Relaxed structures: amorphous Al62Ge27Zr11 oxide

A learned potential made each cell by melting and quenching, and DFT then relaxed it at 0 K.

A cell of the glass, with its volume free (Al24Ge10O64Zr4), relaxed in r2SCAN+rVV10:
102
Lattice="10.5046 0 0 0 10.5046 0 0 0 10.5046" pbc="T T T"
Al 4.837 6.866 0.015
Zr 2.181 9.152 0.061
Ge 0.259 1.395 0.191
O 3.097 7.382 0.268
Ge 5.686 9.768 0.43
O 2.049 3.977 0.593
O 9.952 2.875 0.694
O 8.429 7.259 0.699
O 4.398 2.631 0.857
O 1.788 0.816 1.022
O 4.337 5.366 1.031
Al 2.476 5.826 1.114
O 5.769 8.067 1.085
Al 8.172 3.358 1.251
O 0.658 5.881 1.333
O 0.651 8.653 1.398
Al 2.721 2.443 1.487
Al 10.053 7.233 1.521
O 7.559 1.714 1.612
O 6.396 3.823 1.679
Al 0.283 4.16 1.675
O 5.274 0.314 1.797
O 10.017 0.5 1.887
Al 5.792 2.085 1.978
Al 7.367 7.791 2.058
O 9.116 4.381 2.386
Al 5.515 5.156 2.409
O 2.933 9.425 2.4
Al 8.398 0.44 2.504
O 7.687 9.406 2.474
Al 0.916 10.086 2.546
O 1.348 3.187 2.697
O 2.77 6.313 2.788
O 6.837 6.273 2.863
O 3.252 1.657 3.039
O 9.357 7.014 3.134
Al 4.093 0.112 3.206
Al 2.593 7.918 3.349
Al 8.385 5.478 3.611
O 5.683 1.905 3.81
O 4.72 4.587 3.833
Al 1.885 2.209 4.006
O 1.056 8.715 3.956
O 0.943 0.679 4.059
O 8.226 1.046 4.251
O 7.383 4.005 4.334
O 5.447 9.917 4.266
O 3.745 7.62 4.664
Al 5.669 3.399 4.838
O 3.179 10.201 5.005
Al 6.543 0.654 5.061
Ge 8.251 2.643 5.091
O 1.477 5.977 5.089
Zr 10.359 7.276 5.134
Zr 3.307 5.463 5.194
O 9.257 5.496 5.159
O 8.668 8.319 5.383
Ge 1.426 10.08 5.423
O 2.029 2.956 5.526
Ge 4.577 8.96 5.478
O 9.719 3.018 5.92
O 6.776 2.256 6.018
O 5.889 7.764 6.141
O 4.617 3.836 6.178
O 0.876 8.775 6.485
O 6.756 10.16 6.52
Al 0.807 2.462 6.676
Al 9.704 4.775 6.74
O 0.796 0.7 6.767
Ge 7.773 8.741 6.782
O 3.726 6.181 7.045
O 10.333 6.434 7.139
O 3.978 9.01 7.186
O 4.138 1.278 7.467
Ge 4.834 7.387 7.54
O 8.132 4.588 7.627
Al 4.541 2.911 7.651
O 0.676 3.941 7.661
O 9.062 9.624 7.776
O 7.657 7.468 8.02
Al 0.402 9.734 8.048
Al 3.719 10.399 8.314
O 8.471 1.78 8.438
Ge 7.63 3.234 8.635
Ge 0.518 6.571 8.737
O 2.059 10.112 8.778
O 5.889 3.043 8.854
O 3.587 3.739 8.931
Al 8.419 0.16 9.041
O 5.227 7.834 9.118
Ge 1.811 3.877 9.202
O 0.691 8.226 9.218
O 1.25 2.193 9.346
O 1.932 5.682 9.254
Zr 7.865 6.178 9.458
O 9.79 5.717 9.594
O 10.099 0.111 9.703
O 5.89 5.534 9.793
O 4.169 9.999 10.028
O 7.043 10.206 9.982
Al 4.977 3.98 10.242
O 7.946 4.049 10.157

A cell of the glass, with its volume free (Al22Ge10O61Zr4), relaxed in r2SCAN+rVV10:
97
Lattice="10.4633 0 0 0 10.4633 0 0 0 10.4633" pbc="T T T"
O 10.303 2.145 0.404
Al 1.52 1.957 0.533
O 7.307 8.779 0.459
O 7.934 2.694 0.61
Ge 6.713 3.959 0.572
O 4.762 10.263 0.787
Al 7.066 6.957 0.852
O 5.054 3.471 0.972
O 4.243 6.608 1.042
O 9.814 4.628 1.227
Ge 3.148 10.437 1.328
O 9.973 9.286 1.351
O 7.067 5.334 1.545
Al 6.066 9.488 1.706
Al 9.347 2.823 1.843
O 2.243 1.371 2.083
O 1.726 6.721 2.16
O 2.468 9.17 2.299
O 7.243 0.227 2.384
O 6.445 7.806 2.354
Ge 3.422 6.224 2.476
Al 0.876 8.363 2.636
Al 9.111 10.06 2.728
O 9.517 1.286 2.835
O 2.973 4.553 2.847
O 9.956 7.2 2.843
O 0.427 3.211 2.897
Zr 0.46 5.232 2.912
O 7.731 3.124 3.161
O 4.872 9.443 3.325
Ge 6.786 1.627 3.384
O 5.093 2.006 3.472
Al 4.208 3.542 3.668
Zr 0.908 1.451 3.811
O 0.25 9.867 3.796
O 5.415 4.742 3.913
O 4.097 7.128 3.891
Ge 5.76 7.927 3.982
O 8.411 8.969 3.997
O 9.049 5.306 4.066
Ge 8.844 7.14 4.235
Al 3.257 9.1 4.183
O 1.701 8.088 4.434
O 2.63 0.357 4.647
Zr 7.179 4.6 4.583
O 7.08 6.741 4.634
O 1.105 5.277 4.823
O 7.421 1.159 4.995
O 3.33 3.129 5.218
O 6.348 9.078 5.297
Al 7.904 9.944 5.449
Al 0.355 9.101 5.512
O 0.832 2.478 5.573
O 9.96 7.446 5.602
Al 1.293 6.849 5.726
Al 3.443 1.414 5.815
Al 1.978 4.18 5.909
O 3.889 8.788 5.941
O 9.533 10.094 6.23
O 6.739 3.488 6.292
O 5.068 0.928 6.388
Al 6.731 1.674 6.672
O 2.43 5.89 6.692
Ge 5.367 9.532 6.797
O 1.376 8.447 6.859
O 7.252 10.414 7.164
O 2.472 1.214 7.335
Al 0.97 2.183 7.327
O 7.904 5.626 7.279
O 5.998 8.057 7.54
Al 3.002 8.401 7.5
O 1.613 3.803 7.639
Ge 7.558 4.027 7.973
Al 8.993 10.418 7.968
O 7.699 2.243 8.109
O 10.156 1.414 8.168
O 4.086 9.689 8.229
Al 2.201 5.454 8.423
Zr 7.527 7.273 8.4
O 9.016 8.697 8.635
Al 3.445 0.751 8.761
O 3.093 7.24 8.793
O 4.522 2.076 9.002
O 9.164 3.962 9.028
O 3.827 4.965 9.142
O 6.414 4.284 9.303
O 0.815 5.868 9.423
Al 9.022 2.098 9.563
O 8.595 0.385 9.707
Al 4.364 6.567 9.782
O 6.083 6.839 9.8
Ge 4.044 3.419 9.978
Ge 9.805 5.29 10.059
O 2.358 0.496 10.203
O 8.603 6.595 10.197
Al 8.892 9.284 10.383
O 2.378 3.309 10.454

A cell of the glass, with its volume free (Al22Ge10O61Zr4), relaxed in r2SCAN+rVV10:
97
Lattice="10.4275 0 0 0 10.4275 0 0 0 10.4275" pbc="T T T"
O 0.919 4.078 0.079
O 0.411 6.411 0.099
O 7.024 2.71 0.186
O 8.655 4.879 0.444
O 3.66 6.913 0.533
Zr 0.624 2.083 0.672
Al 4.587 5.39 0.878
O 5.124 1.567 0.952
O 6.002 8.807 1.004
Al 3.485 0.947 1.082
O 10.328 8.574 1.108
Al 10.25 4.894 1.248
Ge 7.307 5.725 1.169
Ge 4.271 8.342 1.249
O 3.231 9.681 1.31
O 6.1 4.614 1.846
Al 6.239 2.79 1.888
O 2.613 2.18 1.99
O 10.223 0.937 2.219
O 10.225 3.384 2.198
O 7.672 6.979 2.293
Al 9.623 9.738 2.305
Al 0.592 7.483 2.397
O 7.907 9.738 2.409
O 3.566 5.175 2.474
O 0.134 5.807 2.754
O 4.923 7.698 2.811
Al 6.7 8.424 2.77
O 7.586 2.109 2.866
Ge 3.276 3.466 2.954
O 5.475 0.188 3.165
Al 9.354 2.195 3.308
O 4.93 2.978 3.349
O 2.113 7.511 3.259
Al 3.641 6.684 3.487
O 0.008 8.772 3.58
Al 7.177 0.504 3.658
Al 0.498 4.54 4.049
O 2.008 3.603 4.116
O 8.871 0.605 4.491
O 6.754 8.984 4.508
O 2.922 9.671 4.518
O 9.759 3.332 4.628
Al 1.49 8.768 4.598
Zr 4.652 10.325 4.918
O 4.019 6.748 5.14
Al 5.219 3.033 5.151
O 6.34 1.49 5.32
O 3.832 1.777 5.433
O 6.438 4.241 5.429
O 0.858 5.366 5.65
Ge 9.39 9.847 5.73
O 3.766 4.211 5.891
O 8.977 8.088 5.917
O 0.657 10.02 6.011
O 8.947 5.353 6.087
O 1.326 7.721 6.088
Ge 2.647 2.875 6.182
Al 7.018 8.57 6.2
Al 10.161 6.698 6.344
Al 9.958 3.612 6.423
Ge 7.268 5.268 6.486
O 1.03 2.616 6.613
Zr 2.961 6.238 6.636
O 5.425 9.41 6.621
Al 7.331 1.399 6.773
O 6.668 6.927 6.834
O 7.967 10.14 6.825
O 8.597 2.574 7.009
Al 1.621 9.058 7.407
O 2.888 10.317 7.507
O 3.116 7.945 7.828
O 3.415 2.687 7.959
O 4.54 5.608 8.017
Al 4.384 9.207 8.022
O 6.532 2.012 8.244
O 9.937 4.185 8.221
O 7.148 4.93 8.243
O 10.379 6.728 8.167
O 2.148 5.042 8.27
Al 6.012 6.375 8.56
Al 3.147 1.128 8.662
Al 3.669 4.26 8.76
O 0.572 9.176 8.841
O 5.733 8.203 8.861
Zr 8.268 3.226 9.037
Ge 0.623 5.232 9.073
O 4.667 0.276 9.189
O 8.363 7.824 9.721
Ge 10.174 7.94 9.728
O 7.392 0.081 9.841
O 9.621 1.973 9.845
Ge 6.096 1.304 9.852
Ge 6.973 8.852 9.956
O 2.294 1.228 10.162
O 4.065 4.041 10.39
O 6.095 6.155 10.369

A cell of the glass, with its volume free (Al24Ge10O64Zr4), relaxed in r2SCAN+rVV10:
102
Lattice="10.4677 0 0 0 10.4677 0 0 0 10.4677" pbc="T T T"
O 7.685 5.038 0.279
O 6.525 2.727 0.404
Al 2.932 8.746 0.448
O 3.375 10.461 0.377
O 7.086 0.003 0.606
Al 5.624 1.156 0.608
Ge 4.921 3.866 0.609
O 3.278 4.724 0.613
Al 0.74 6.985 0.871
O 4.209 2.316 1.029
Ge 10.409 2.574 0.97
Al 2.712 1.455 1.106
O 9.474 6.86 1.193
O 1.3 8.653 1.199
O 3.985 7.732 1.42
Ge 10.262 9.73 1.618
O 9.999 1.016 1.683
O 8.811 3.194 1.671
Al 2.303 4.76 2.042
O 1.092 3.427 2.053
O 5.709 4.441 2.125
Al 7.572 4.638 2.177
O 5.35 0.427 2.277
O 1.253 6.125 2.313
O 8.694 9.132 2.371
Ge 7.073 10.15 2.402
Al 8.634 7.423 2.824
O 2.553 1.436 2.898
O 7.464 6.218 2.875
Ge 4.677 8.172 2.935
O 6.359 8.64 3.021
Al 8.839 2.241 3.255
O 0.537 9.705 3.346
O 7.737 0.923 3.429
O 3.2 4.182 3.412
O 3.527 9.433 3.515
Al 4.105 0.8 3.589
Al 4.917 4.036 3.696
Al 1.59 2.851 3.813
O 8.149 3.846 3.757
O 5.16 2.337 4.029
O 10.386 1.913 4.124
Al 0.679 6.213 4.106
O 9.711 7.26 4.228
Al 1.957 8.994 4.204
O 4.66 6.954 4.252
O 0.802 4.508 4.438
O 2.031 7.26 4.555
Al 0.041 0.261 4.799
O 5.946 4.817 4.924
O 4.155 0.642 5.403
Ge 6.177 6.603 5.398
O 2.115 2.553 5.495
Ge 7.801 4.232 5.455
O 7.027 8.208 5.639
O 1.444 9.952 5.595
Ge 5.667 1.649 5.656
O 7.197 2.591 5.789
Al 3.319 6.722 5.762
O 9.26 10.374 5.943
O 7.791 5.938 6.034
O 9.253 3.639 6.305
Zr 0.837 3.998 6.448
O 6.673 0.465 6.533
O 0.016 6.108 6.525
Zr 9.167 7.697 6.471
O 2.628 5.381 6.74
O 4.987 6.687 6.679
O 3.061 8.162 6.737
Al 3.085 1.774 6.757
O 4.782 2.498 6.975
Al 6.619 9.285 7.014
Zr 8.637 1.571 7.098
Al 1.825 9.296 7.254
O 0.156 2.006 7.474
O 0.406 8.266 7.654
O 2.746 0.323 7.771
O 8.037 8.758 7.943
Al 4.234 7.757 8.047
O 2.487 2.946 8.065
O 5.265 9.188 8.113
Al 0.391 6.426 8.32
O 7.369 3.051 8.38
Al 5.676 2.595 8.503
O 0.798 4.584 8.502
Zr 2.996 4.974 8.84
O 9.142 6.448 8.762
O 8.297 0.673 8.862
Al 0.877 2.718 8.886
Al 3.989 10.285 8.954
O 4.203 6.403 9.082
O 3.067 8.717 9.178
O 5.177 1.09 9.317
O 4.85 3.935 9.302
Ge 8.142 9.585 9.682
O 1.413 6.53 9.818
O 9.746 3.035 9.859
Al 7.975 3.355 10.012
Ge 8.303 6.64 10.258
O 7.295 8.041 10.34
O 9.764 9.383 10.386
O 1.428 1.984 10.462

A cell of the glass, with its volume free (Al22Ge10O61Zr4), relaxed in r2SCAN+rVV10:
97
Lattice="10.2816 0 0 0 10.2816 0 0 0 10.2816" pbc="T T T"
Al 1.453 9.904 0.05
O 4.813 7.554 0.203
Al 6.941 4.536 0.267
Zr 9.041 6.717 0.318
O 9.566 2.074 0.44
O 1.665 3.392 0.823
O 5.845 1.093 0.887
O 2.942 10.235 0.91
Zr 4.845 9.508 0.959
O 2.322 7.395 1.077
O 7.164 6.119 1.159
Ge 4.79 2.45 1.285
Zr 9.819 3.688 1.449
Al 3.85 6.343 1.375
O 5.94 3.78 1.586
O 0.105 5.852 1.619
Ge 9.197 9.473 1.723
O 0.681 9.791 1.672
O 8.677 7.854 2.224
Al 2.345 3.628 2.427
O 6.216 8.822 2.397
O 8.564 0.565 2.51
O 3.704 2.546 2.634
O 2.772 5.366 2.598
Al 6.864 7.103 2.575
O 8.319 3.827 2.734
Ge 1.369 6.51 2.652
O 5.032 6.492 2.682
Al 2.195 9.621 2.696
O 3.948 9.386 2.88
O 0.805 3.622 3.189
Al 6.686 3.697 3.248
O 1.571 8.094 3.469
O 6.518 2.059 3.931
Al 7.721 0.811 3.984
Ge 5.353 9.248 4.034
O 1.887 0.41 4.134
O 0.559 6.088 4.236
O 6.964 6.361 4.228
O 5.475 4.267 4.435
Al 5.074 6.083 4.467
O 7.076 9.573 4.621
Al 0.435 4.351 4.765
O 9.887 9.391 4.791
O 4.694 0.504 4.864
Al 0.239 0.749 5.04
Al 0.401 7.75 4.974
O 4.825 7.931 5.041
O 8.709 1.173 5.397
O 0.386 2.5 5.353
O 9.045 4.442 5.447
Ge 2.996 0.498 5.587
Al 8.047 5.907 5.592
Zr 5.269 2.499 5.657
O 3.757 5.983 5.695
O 9.019 7.341 5.703
Al 8.402 9.032 5.867
O 3.146 2.199 6.015
O 1.634 4.445 6.041
Al 8.885 2.801 6.202
O 1.597 8.135 6.325
Al 3.497 7.577 6.524
O 1.341 0.499 6.567
O 7.115 3.046 6.58
O 3.655 9.533 6.811
Al 1.375 2.835 6.862
Al 3.077 4.887 6.97
O 7.079 5.701 7.049
O 4.733 3.979 7.123
O 7.125 9.24 7.157
O 5.539 1.196 7.431
O 9.509 9.179 7.487
Ge 5.396 9.66 7.486
Ge 0.981 9.342 7.634
O 9.903 2.621 7.689
O 5.023 7.807 7.702
Ge 6.377 4.261 7.771
O 2.861 6.446 7.927
O 2.286 3.625 8.176
Al 8.196 9.264 8.72
O 0.711 0.488 9.015
O 7.981 0.744 8.967
Al 9.56 1.6 9.085
Ge 5.841 7.087 9.079
O 1.902 8.651 9.077
Al 6.303 1.384 9.164
O 6.731 3.154 9.229
O 5.865 5.35 9.272
O 0.354 6.507 9.337
O 7.473 7.684 9.267
O 5.554 9.892 9.275
Ge 2.058 6.774 9.509
Al 2.759 3.71 9.802
O 4.129 2.657 9.989
O 8.698 4.693 10.225
O 3.203 5.402 10.211
O 9.236 9.02 10.267

A cell of the glass, with its volume free (Al24Ge10O64Zr4), relaxed in r2SCAN+rVV10:
102
Lattice="10.6544 0 0 0 10.6544 0 0 0 10.6544" pbc="T T T"
O 9.403 1.563 0.274
Al 5.259 5.259 0.444
Ge 8.23 2.876 0.536
O 2.012 7.782 0.54
O 0.125 10.045 0.469
O 0.468 3.84 0.792
O 7.324 7.979 0.831
Al 5.663 8.415 0.816
Ge 9.051 10.576 0.813
O 4.715 6.918 0.926
O 9.723 7.538 0.896
O 2.279 0.817 0.959
O 7.22 0.252 1.066
Al 0.569 8.459 1.135
O 4.973 1.565 1.411
Al 3.065 6.996 1.621
O 5.403 4.398 2.012
Ge 3.383 1.474 2.055
O 2.727 5.345 2.123
O 8.058 3.233 2.194
Al 1.369 4.16 2.171
O 5.595 9.353 2.331
O 2.668 2.989 2.589
O 7.393 5.901 2.632
Zr 8.571 7.36 2.64
O 8.985 10.138 2.568
O 0.559 8.815 2.872
Ge 7.12 10.263 2.86
Al 3.951 4.193 3.024
Al 6.92 4.295 3.006
O 3.2 8.207 2.988
Al 4.26 9.478 3.415
O 3.611 0.471 3.484
O 0.413 1.138 3.56
O 0.436 4.063 3.8
O 6.682 0.883 3.918
O 9.746 6.526 3.942
O 7.478 8.741 3.934
Al 10.473 10.17 3.912
O 4.679 2.824 4.101
Al 1.8 8.211 4.156
O 1.696 6.474 4.251
O 4.105 5.14 4.492
Al 5.036 1.116 4.554
Ge 0.098 2.47 4.582
O 6.91 4.14 4.842
Ge 0.27 5.731 5.017
O 4.937 9.871 4.985
O 9.074 2.376 5.183
O 0.923 9.354 5.152
O 9.323 10.267 5.399
Al 3.112 6.114 5.579
O 3.131 7.888 5.642
Al 7.336 8.856 5.702
Zr 5.08 3.85 5.856
Al 8.242 3.832 6.006
O 0.948 2.336 6.141
O 9.664 4.881 6.108
O 1.759 4.983 6.055
O 5.14 1.7 6.242
O 5.985 7.87 6.348
Al 4.469 8.761 6.257
Al 10.35 8.792 6.301
Al 8.563 1.028 6.387
O 0.138 6.977 6.425
O 8.65 8.01 6.527
O 7.08 10.392 6.709
O 4.471 5.649 6.826
Ge 1.482 3.664 7.169
O 7.856 2.66 7.278
Ge 9.245 6.389 7.29
O 7.62 5.297 7.38
Al 5.607 0.576 7.463
O 3.172 3.259 7.501
O 4.379 9.945 7.595
O 0.304 9.126 7.88
O 9.096 0.439 7.985
O 5.656 3.634 8.01
Zr 5.885 6.614 8.073
O 0.567 4.288 8.46
Al 7.687 9.945 8.514
Al 7.331 3.824 8.741
O 4.149 7.573 8.661
O 7.079 8.212 8.808
Ge 4.196 3.403 8.938
O 6.424 0.449 9.016
O 9.358 6.705 8.983
Zr 0.062 10.531 9.066
Ge 3.772 9.187 9.154
O 1.018 1.827 9.314
O 2.322 10.16 9.253
O 4.139 1.694 9.495
O 8.914 3.783 9.79
O 6.442 5.429 9.771
Al 0.079 3.367 9.855
O 8.789 9.596 9.915
Al 2.507 1.112 9.953
Al 8.484 7.73 10.127
O 6.718 2.682 10.274
O 3.907 4.451 10.252
O 4.812 9.653 10.502
Al 5.807 1.062 10.606
